Relaxed structures: amorphous Sr0.7Zr0.3O1.3 on 4H-SiC

The learned potential PET-MAD made the insulator by melting and quenching. DFT then relaxed each cell, the stacks only partly.

A periodic stack with two interfaces, and hydrogen caps where the channel is cut (C120H24O64Si120Sr28Zr12), relaxed in r2SCAN:
368
Lattice="9.2284 5.328 0 -9.2284 5.328 0 0 0 48.4018" pbc="T T T"
Si 4.628 2.686 0.033
Si -6.196 5.284 0.026
Si 1.5 7.999 0
Si -0.008 10.631 0.041
Si 6.168 5.359 0.06
Si -1.578 8.02 0.061
C -1.552 4.427 0.54
C 1.542 4.429 0.511
C 3.095 7.12 0.516
C -3.052 1.79 0.64
C 0.021 1.754 0.637
C -4.622 4.454 0.628
C 4.623 4.461 0.637
C -6.123 7.08 0.624
C -0.022 7.095 0.617
C 7.68 4.451 0.666
C -3.083 7.127 0.67
C 1.51 9.745 0.67
Si -3.071 1.781 2.517
Si 0.004 1.771 2.514
Si -4.615 4.442 2.507
Si -1.541 4.434 2.483
Si 1.539 4.437 2.473
Si 4.615 4.445 2.522
Si 7.688 4.443 2.538
Si -6.145 7.096 2.51
Si -3.081 7.106 2.533
Si -0.004 7.1 2.515
Si 3.083 7.108 2.473
Si 1.533 9.763 2.534
C -1.538 0.888 3.142
C 1.538 0.888 3.142
C -6.152 3.552 3.142
C -3.076 3.552 3.142
C 0 3.552 3.142
C 3.076 3.552 3.142
C 6.152 3.552 3.142
C -4.614 6.216 3.142
C -1.538 6.216 3.142
C 1.538 6.216 3.142
C 4.614 6.216 3.142
C 0 8.88 3.142
Si -1.538 0.888 5.036
Si 1.538 0.888 5.036
Si -6.152 3.552 5.036
Si -3.076 3.552 5.036
Si 0 3.552 5.036
Si 3.076 3.552 5.036
Si 6.152 3.552 5.036
Si -4.614 6.216 5.036
Si -1.538 6.216 5.036
Si 1.538 6.216 5.036
Si 4.614 6.216 5.036
Si 0 8.88 5.036
C -3.076 1.776 5.666
C 0 1.776 5.666
C 3.076 1.776 5.666
C -7.69 4.44 5.666
C -4.614 4.44 5.666
C -1.538 4.44 5.666
C 1.538 4.44 5.666
C 4.614 4.44 5.666
C 7.69 4.44 5.666
C -3.076 7.104 5.666
C 0 7.104 5.666
C 3.076 7.104 5.666
Si -3.076 1.776 7.554
Si 0 1.776 7.554
Si 3.076 1.776 7.554
Si -7.69 4.44 7.554
Si -4.614 4.44 7.554
Si -1.538 4.44 7.554
Si 1.538 4.44 7.554
Si 4.614 4.44 7.554
Si 7.69 4.44 7.554
Si -3.076 7.104 7.554
Si 0 7.104 7.554
Si 3.076 7.104 7.554
C 0 0 8.178
C -4.614 2.664 8.178
C -1.538 2.664 8.178
C 1.538 2.664 8.178
C 4.614 2.664 8.178
C -6.152 5.328 8.178
C -3.076 5.328 8.178
C 0 5.328 8.178
C 3.076 5.328 8.178
C 6.152 5.328 8.178
C -1.538 7.992 8.178
C 1.538 7.992 8.178
Si 0 0 10.071
Si -4.614 2.664 10.071
Si -1.538 2.664 10.071
Si 1.538 2.664 10.071
Si 4.614 2.664 10.071
Si -6.152 5.328 10.071
Si -3.076 5.328 10.071
Si 0 5.328 10.071
Si 3.076 5.328 10.071
Si 6.152 5.328 10.071
Si -1.538 7.992 10.071
Si 1.538 7.992 10.071
C -3.076 1.776 10.702
C 0 1.776 10.702
C 3.076 1.776 10.702
C -7.69 4.44 10.702
C -4.614 4.44 10.702
C -1.538 4.44 10.702
C 1.538 4.44 10.702
C 4.614 4.44 10.702
C 7.69 4.44 10.702
C -3.076 7.104 10.702
C 0 7.104 10.702
C 3.076 7.104 10.702
H -3.076 1.776 11.772
H 0 1.776 11.772
H 3.076 1.776 11.772
H -7.69 4.44 11.772
H -4.614 4.44 11.772
H -1.538 4.44 11.772
H 1.538 4.44 11.772
H 4.614 4.44 11.772
H 7.69 4.44 11.772
H -3.076 7.104 11.772
H 0 7.104 11.772
H 3.076 7.104 11.772
H -3.076 1.776 15.632
H 0 1.776 15.632
H 3.076 1.776 15.632
H -7.69 4.44 15.632
H -4.614 4.44 15.632
H -1.538 4.44 15.632
H 1.538 4.44 15.632
H 4.614 4.44 15.632
H 7.69 4.44 15.632
H -3.076 7.104 15.632
H 0 7.104 15.632
H 3.076 7.104 15.632
C -3.076 1.776 16.702
C 0 1.776 16.702
C 3.076 1.776 16.702
C -7.69 4.44 16.702
C -4.614 4.44 16.702
C -1.538 4.44 16.702
C 1.538 4.44 16.702
C 4.614 4.44 16.702
C 7.69 4.44 16.702
C -3.076 7.104 16.702
C 0 7.104 16.702
C 3.076 7.104 16.702
Si 0 0 17.333
Si -4.614 2.664 17.333
Si -1.538 2.664 17.333
Si 1.538 2.664 17.333
Si 4.614 2.664 17.333
Si -6.152 5.328 17.333
Si -3.076 5.328 17.333
Si 0 5.328 17.333
Si 3.076 5.328 17.333
Si 6.152 5.328 17.333
Si -1.538 7.992 17.333
Si 1.538 7.992 17.333
C 0 0 19.227
C -4.614 2.664 19.227
C -1.538 2.664 19.227
C 1.538 2.664 19.227
C 4.614 2.664 19.227
C -6.152 5.328 19.227
C -3.076 5.328 19.227
C 0 5.328 19.227
C 3.076 5.328 19.227
C 6.152 5.328 19.227
C -1.538 7.992 19.227
C 1.538 7.992 19.227
Si -3.076 1.776 19.85
Si 0 1.776 19.85
Si 3.076 1.776 19.85
Si -7.69 4.44 19.85
Si -4.614 4.44 19.85
Si -1.538 4.44 19.85
Si 1.538 4.44 19.85
Si 4.614 4.44 19.85
Si 7.69 4.44 19.85
Si -3.076 7.104 19.85
Si 0 7.104 19.85
Si 3.076 7.104 19.85
C -3.076 1.776 21.738
C 0 1.776 21.738
C 3.076 1.776 21.738
C -7.69 4.44 21.738
C -4.614 4.44 21.738
C -1.538 4.44 21.738
C 1.538 4.44 21.738
C 4.614 4.44 21.738
C 7.69 4.44 21.738
C -3.076 7.104 21.738
C 0 7.104 21.738
C 3.076 7.104 21.738
Si -1.538 0.888 22.369
Si 1.538 0.888 22.369
Si -6.152 3.552 22.369
Si -3.076 3.552 22.369
Si 0 3.552 22.369
Si 3.076 3.552 22.369
Si 6.152 3.552 22.369
Si -4.614 6.216 22.369
Si -1.538 6.216 22.369
Si 1.538 6.216 22.369
Si 4.614 6.216 22.369
Si 0 8.88 22.369
C -1.538 0.888 24.262
C 1.538 0.888 24.262
C -6.152 3.552 24.262
C -3.076 3.552 24.262
C 0 3.552 24.262
C 3.076 3.552 24.262
C 6.152 3.552 24.262
C -4.614 6.216 24.262
C -1.538 6.216 24.262
C 1.538 6.216 24.262
C 4.614 6.216 24.262
C 0 8.88 24.262
Si 7.688 4.454 24.832
Si -3.09 7.082 24.833
Si 0.017 7.099 24.839
Si 0.012 1.776 24.923
Si 3.074 1.782 24.933
Si -7.677 4.448 24.912
Si -4.614 4.431 24.917
Si -1.538 4.433 24.919
Si 1.529 4.432 24.939
Si 4.602 4.444 24.91
Si 3.082 7.108 24.922
Si 6.142 7.106 24.9
C 7.672 4.441 26.739
C -3.08 7.049 26.732
C 0.016 7.125 26.749
C 0.01 1.76 26.822
C -4.614 4.427 26.807
C -1.538 4.434 26.811
C 1.506 4.442 26.847
C 4.6 4.441 26.787
C -7.67 4.459 26.793
C -6.13 7.114 26.838
C 3.074 7.105 26.822
C 6.143 7.099 26.775
Si -1.564 7.975 26.862
Si -1.542 2.642 27.403
Si 6.125 5.324 27.401
Si -4.559 7.998 27.44
Si 1.557 8.029 27.446
Si 0.003 10.629 27.43
Si 1.552 2.655 27.52
Si -6.126 5.336 27.468
Si -3.079 5.283 27.476
Si 3.052 5.321 27.472
Si -0.036 5.369 27.48
Si 4.617 7.985 27.458
O -1.61 2.593 29.032
O 6.237 5.352 29.019
O -4.237 7.965 29.001
O -0.132 10.418 29.021
O -4.557 2.648 29.132
O -6.059 5.307 29.115
O -3.174 5.28 29.098
O 3.026 5.318 29.088
O -0.184 5.643 29.074
O 1.423 8.031 29.054
O 1.569 2.613 29.167
Sr -0.855 8.2 29.742
Zr 6.278 6.924 30.323
Sr 3.704 3.626 30.53
Sr -0.16 3.784 30.471
Zr -4.572 4.831 30.567
Sr -7.93 5.877 30.621
Sr 2.916 7.123 30.611
O -3.331 3.444 31.436
O 5.02 5.769 31.496
O -1.398 1.308 31.654
O -4.251 6.44 31.726
O -6.319 4.198 31.758
O -0.723 8.45 32.142
O 1.919 2.971 32.51
Sr -2.031 6.556 32.684
O -0.539 4.658 32.773
Sr 6.724 4.777 32.818
Sr -2.057 2.799 33.353
Sr 1.316 8.344 33.454
O 1.975 6.007 33.746
Sr -5.449 7.072 33.691
Zr 1.108 4.208 33.856
O -3.072 7.755 34.572
O 6.366 6.249 34.834
O -0.301 3.536 35.338
O 2.75 3.567 35.388
Sr 3.805 5.819 35.428
O 0.866 8.809 35.825
O -5.252 6.214 35.958
Sr -1.897 9.443 36.082
Sr -2.796 5.928 36.385
Sr -1.985 2.169 36.723
Zr 4.004 2.71 36.892
Sr -7.525 5.543 36.85
O 5.005 4.48 37.111
O 2.02 6.148 37.201
O -0.617 0.505 37.42
Sr 0.837 4.09 37.41
O -1.129 7.443 37.363
Zr 0.948 7.736 37.588
O -2.02 4.26 38.082
O 2.529 2.457 38.16
O -3.758 7.21 38.265
O 1.992 9.171 38.469
Zr -1.893 7.431 39.313
Sr 4.909 5.048 39.482
Sr 8.544 5.699 39.726
O 0.165 7.267 39.722
O -2.84 1.779 39.823
Zr -2.63 3.849 39.96
Sr -5.545 6.503 40.097
O -2.188 9.152 40.241
O -2.389 6.101 40.716
O -4.49 4.013 40.773
Sr 2.234 8.78 40.8
O -7.794 5.817 40.924
O -1.066 3.547 41.141
O 4.271 3.291 41.226
O 3.487 6.088 41.34
Sr -0.219 5.67 41.848
Sr 5.379 7.351 42.255
Sr 0.343 2 42.462
Zr 3.373 4.482 42.533
Sr -2.849 8.081 42.569
O 1.452 4.161 42.957
O -2.009 2.042 43.943
O 4.248 3.07 44.023
O 4.217 5.702 44.009
O -1.612 6.245 44.039
O -6.125 4.323 44.278
O 0.645 8.117 44.318
O 0.349 0.551 44.357
O 6.798 4.433 44.439
Sr -2.451 3.986 45.334
Sr -4.998 6.296 45.346
Zr 1.428 9.816 45.322
Sr 1.496 4.083 45.44
Zr 5.02 4.358 45.448
Zr 7.793 6.063 45.364
Sr 3.266 7.395 45.374
Zr -0.595 7.122 45.525
O -1.395 2.423 46.72
O -4.304 2.82 46.729
O 3.273 5.258 46.657
O -0.086 5.438 46.651
O 1.319 8.022 46.745
O 1.65 2.372 46.759
O 4.677 2.842 46.79
O -6.409 5.133 46.81
O 6.224 5.416 46.795
O -3.201 5.579 46.781
O -1.651 8.098 46.818
O -0.065 10.53 46.795
Si -4.532 2.716 48.334
Si 3.118 5.322 48.334
Si -1.498 2.61 48.371
Si 1.569 2.577 48.352
Si -0.024 5.335 48.361
Si -3.119 5.383 48.384

A periodic stack with two interfaces, and hydrogen caps where the channel is cut (C120H24O64Si120Sr28Zr12), relaxed in r2SCAN:
368
Lattice="9.2284 5.328 0 -9.2284 5.328 0 0 0 48.5439" pbc="T T T"
Si -4.63 2.691 0.001
Si 1.533 2.682 0.033
Si -1.521 2.665 0.533
C 4.665 4.456 0.546
C -0.025 7.093 0.536
C 0.015 1.745 0.643
C 3.055 1.768 0.617
C -4.622 4.45 0.638
C 1.563 4.457 0.567
C -3.081 7.077 0.626
C 3.073 7.098 0.581
C -1.516 9.763 0.61
C 1.547 9.752 0.602
C -3.085 1.805 0.701
C -1.52 4.448 0.67
Si -4.625 4.447 2.51
Si 4.626 4.44 2.465
Si 1.552 4.452 2.478
Si -6.151 7.103 2.503
Si -3.078 7.1 2.495
Si -0.002 7.102 2.454
Si 3.069 7.103 2.478
Si -1.532 9.756 2.49
Si 1.539 9.756 2.49
Si 0.013 1.759 2.572
Si -1.536 4.458 2.569
Si 6.137 7.102 2.583
C -1.538 0.888 3.142
C 1.538 0.888 3.142
C -6.152 3.552 3.142
C -3.076 3.552 3.142
C 0 3.552 3.142
C 3.076 3.552 3.142
C 6.152 3.552 3.142
C -4.614 6.216 3.142
C -1.538 6.216 3.142
C 1.538 6.216 3.142
C 4.614 6.216 3.142
C 0 8.88 3.142
Si -1.538 0.888 5.036
Si 1.538 0.888 5.036
Si -6.152 3.552 5.036
Si -3.076 3.552 5.036
Si 0 3.552 5.036
Si 3.076 3.552 5.036
Si 6.152 3.552 5.036
Si -4.614 6.216 5.036
Si -1.538 6.216 5.036
Si 1.538 6.216 5.036
Si 4.614 6.216 5.036
Si 0 8.88 5.036
C -3.076 1.776 5.666
C 0 1.776 5.666
C 3.076 1.776 5.666
C -7.69 4.44 5.666
C -4.614 4.44 5.666
C -1.538 4.44 5.666
C 1.538 4.44 5.666
C 4.614 4.44 5.666
C 7.69 4.44 5.666
C -3.076 7.104 5.666
C 0 7.104 5.666
C 3.076 7.104 5.666
Si -3.076 1.776 7.554
Si 0 1.776 7.554
Si 3.076 1.776 7.554
Si -7.69 4.44 7.554
Si -4.614 4.44 7.554
Si -1.538 4.44 7.554
Si 1.538 4.44 7.554
Si 4.614 4.44 7.554
Si 7.69 4.44 7.554
Si -3.076 7.104 7.554
Si 0 7.104 7.554
Si 3.076 7.104 7.554
C 0 0 8.178
C -4.614 2.664 8.178
C -1.538 2.664 8.178
C 1.538 2.664 8.178
C 4.614 2.664 8.178
C -6.152 5.328 8.178
C -3.076 5.328 8.178
C 0 5.328 8.178
C 3.076 5.328 8.178
C 6.152 5.328 8.178
C -1.538 7.992 8.178
C 1.538 7.992 8.178
Si 0 0 10.071
Si -4.614 2.664 10.071
Si -1.538 2.664 10.071
Si 1.538 2.664 10.071
Si 4.614 2.664 10.071
Si -6.152 5.328 10.071
Si -3.076 5.328 10.071
Si 0 5.328 10.071
Si 3.076 5.328 10.071
Si 6.152 5.328 10.071
Si -1.538 7.992 10.071
Si 1.538 7.992 10.071
C -3.076 1.776 10.702
C 0 1.776 10.702
C 3.076 1.776 10.702
C -7.69 4.44 10.702
C -4.614 4.44 10.702
C -1.538 4.44 10.702
C 1.538 4.44 10.702
C 4.614 4.44 10.702
C 7.69 4.44 10.702
C -3.076 7.104 10.702
C 0 7.104 10.702
C 3.076 7.104 10.702
H -3.076 1.776 11.772
H 0 1.776 11.772
H 3.076 1.776 11.772
H -7.69 4.44 11.772
H -4.614 4.44 11.772
H -1.538 4.44 11.772
H 1.538 4.44 11.772
H 4.614 4.44 11.772
H 7.69 4.44 11.772
H -3.076 7.104 11.772
H 0 7.104 11.772
H 3.076 7.104 11.772
H -3.076 1.776 15.632
H 0 1.776 15.632
H 3.076 1.776 15.632
H -7.69 4.44 15.632
H -4.614 4.44 15.632
H -1.538 4.44 15.632
H 1.538 4.44 15.632
H 4.614 4.44 15.632
H 7.69 4.44 15.632
H -3.076 7.104 15.632
H 0 7.104 15.632
H 3.076 7.104 15.632
C -3.076 1.776 16.702
C 0 1.776 16.702
C 3.076 1.776 16.702
C -7.69 4.44 16.702
C -4.614 4.44 16.702
C -1.538 4.44 16.702
C 1.538 4.44 16.702
C 4.614 4.44 16.702
C 7.69 4.44 16.702
C -3.076 7.104 16.702
C 0 7.104 16.702
C 3.076 7.104 16.702
Si 0 0 17.333
Si -4.614 2.664 17.333
Si -1.538 2.664 17.333
Si 1.538 2.664 17.333
Si 4.614 2.664 17.333
Si -6.152 5.328 17.333
Si -3.076 5.328 17.333
Si 0 5.328 17.333
Si 3.076 5.328 17.333
Si 6.152 5.328 17.333
Si -1.538 7.992 17.333
Si 1.538 7.992 17.333
C 0 0 19.227
C -4.614 2.664 19.227
C -1.538 2.664 19.227
C 1.538 2.664 19.227
C 4.614 2.664 19.227
C -6.152 5.328 19.227
C -3.076 5.328 19.227
C 0 5.328 19.227
C 3.076 5.328 19.227
C 6.152 5.328 19.227
C -1.538 7.992 19.227
C 1.538 7.992 19.227
Si -3.076 1.776 19.85
Si 0 1.776 19.85
Si 3.076 1.776 19.85
Si -7.69 4.44 19.85
Si -4.614 4.44 19.85
Si -1.538 4.44 19.85
Si 1.538 4.44 19.85
Si 4.614 4.44 19.85
Si 7.69 4.44 19.85
Si -3.076 7.104 19.85
Si 0 7.104 19.85
Si 3.076 7.104 19.85
C -3.076 1.776 21.738
C 0 1.776 21.738
C 3.076 1.776 21.738
C -7.69 4.44 21.738
C -4.614 4.44 21.738
C -1.538 4.44 21.738
C 1.538 4.44 21.738
C 4.614 4.44 21.738
C 7.69 4.44 21.738
C -3.076 7.104 21.738
C 0 7.104 21.738
C 3.076 7.104 21.738
Si -1.538 0.888 22.369
Si 1.538 0.888 22.369
Si -6.152 3.552 22.369
Si -3.076 3.552 22.369
Si 0 3.552 22.369
Si 3.076 3.552 22.369
Si 6.152 3.552 22.369
Si -4.614 6.216 22.369
Si -1.538 6.216 22.369
Si 1.538 6.216 22.369
Si 4.614 6.216 22.369
Si 0 8.88 22.369
C -1.538 0.888 24.262
C 1.538 0.888 24.262
C -6.152 3.552 24.262
C -3.076 3.552 24.262
C 0 3.552 24.262
C 3.076 3.552 24.262
C 6.152 3.552 24.262
C -4.614 6.216 24.262
C -1.538 6.216 24.262
C 1.538 6.216 24.262
C 4.614 6.216 24.262
C 0 8.88 24.262
Si 0 1.78 24.882
Si 3.077 1.78 24.891
Si -4.62 4.438 24.897
Si -1.544 4.445 24.899
Si 1.539 4.443 24.898
Si 4.617 4.442 24.91
Si -3.084 7.099 24.907
Si -0.001 7.101 24.885
Si 3.076 7.1 24.891
Si 6.152 7.098 24.899
Si -1.533 9.767 24.896
Si 1.539 9.765 24.881
C -0.001 1.795 26.775
C 3.069 1.797 26.791
C -7.69 4.442 26.764
C -4.646 4.431 26.782
C -1.557 4.449 26.797
C 4.621 4.447 26.816
C 1.535 4.456 26.815
C -3.101 7.088 26.803
C -0.003 7.1 26.766
C 3.069 7.097 26.774
C 6.152 7.087 26.787
C -1.514 9.762 26.784
Si 0.021 0.016 27.37
Si -1.563 2.664 27.374
Si 1.533 2.68 27.385
Si 4.616 2.671 27.438
Si -6.171 5.345 27.381
Si -0.025 5.347 27.398
Si 3.089 5.346 27.428
Si -1.55 7.971 27.394
Si 1.534 7.994 27.375
Si 4.607 7.974 27.409
Si -3.128 5.297 27.46
Si 6.189 5.304 27.455
O 0.173 0.147 29.015
O -1.498 2.7 29.031
O -6.291 5.478 29.03
O -1.557 7.894 28.997
O 4.602 7.908 29.016
O 1.531 7.964 29.013
O 1.51 2.728 29.108
O 4.518 2.733 29.096
O -3.249 5.176 29.074
O 6.31 5.215 29.072
O -0.014 5.323 29.09
O 3.06 5.335 29.116
Zr -0.227 3.554 30.244
Zr 3.362 3.669 30.427
Zr -7.676 6.18 30.384
Zr 1.513 6.591 30.448
Sr -1.14 9.564 30.457
Sr -5.087 4.195 30.556
Sr -2.209 6.418 30.629
Sr 5.369 6.508 30.666
O 1.527 4.538 31.176
O 0.001 1.876 31.474
O -0.017 7.282 31.505
O 2.877 2.025 31.589
O 3.018 7.242 31.599
O -7.458 4.724 31.661
O -1.256 4.426 31.793
O 4.476 4.441 31.913
O -3.809 5.451 32.707
O 7.585 4.474 32.94
O -3.113 2.261 33.035
Sr 1.264 3.349 33.18
Sr 0.717 8.654 33.264
Zr -2.387 4.152 33.359
Sr -3.798 8.284 33.502
Sr -6.202 5.591 33.635
Sr 3.761 6.649 33.7
Zr -1.342 0.974 33.783
O -0.879 3.056 34.438
O 0.552 0.584 34.488
O 2.806 8.625 34.649
O 1.477 5.195 34.96
O -2.062 5.482 35.054
O -5.517 7.466 35.076
O 7.015 5.894 35.469
Zr -0.196 5.713 35.916
Sr 1.561 2.75 36.314
Sr -4.044 5.817 36.549
Sr -0.238 10.09 36.541
Sr -2.003 2.709 36.694
O 0.001 7.521 36.729
Sr 2.794 8.156 36.952
O -0.225 4.399 37.335
O -4.162 3.536 37.429
O -7.454 4.699 37.918
O -0.362 1.336 38.053
O 2.221 2.65 38.559
O -3.165 6.465 38.602
Zr -7.623 6.195 39.227
Sr -1.101 7.407 39.278
Sr 4.529 2.782 39.461
Sr 0.127 3.795 39.794
Sr -4.127 4.318 39.786
Sr 7.215 6.302 39.895
O -5.9 6.031 40.258
O 6.599 3.933 40.362
O 0.231 6.004 40.632
O 0.387 1.239 40.826
O -2.075 3.291 41.045
O 4.521 7.494 40.994
O 3.964 3.882 41.559
Sr 2.572 6.042 41.886
O 7.116 6.026 42.245
Zr 5.796 4.37 42.267
Sr 2.74 1.932 42.362
O 0.798 3.442 42.516
Zr -3.568 2.412 42.632
Sr -0.726 5.307 42.739
Zr -0.427 1.822 42.762
O 4.779 5.962 43.467
O -2.924 8.383 43.595
O -1.694 2.957 43.82
O -4.467 3.707 43.791
O 1.151 6.48 43.861
O 0.598 0.661 44.016
O 2.991 1.986 44.647
Sr 1.521 4.494 45.342
Sr -4.161 6.153 45.332
Sr 3.263 7.513 45.283
Sr -0.207 8.445 45.28
Sr 5.285 4.295 45.649
Zr 1.679 1.004 45.786
Sr -2.287 2.888 46.147
O -0.121 5.085 46.841
O -6.159 5.328 46.844
O 3.202 5.352 46.774
O 1.513 8.012 46.826
O -1.795 8.098 46.843
O 1.34 2.594 46.922
O -4.485 2.693 46.949
O -2.966 5.088 46.947
O -9.077 5.354 46.859
O 6.462 5.761 46.946
O -4.672 7.846 46.923
Si -0.003 5.307 48.431
Si 3.129 5.34 48.423
Si -1.598 7.989 48.447
Si 1.525 7.978 48.448
Si -6.146 5.309 48.528
Si -3.077 5.304 48.534
Si 6.245 5.398 48.511
Si -4.61 7.96 48.518
Si 0.012 10.606 48.499
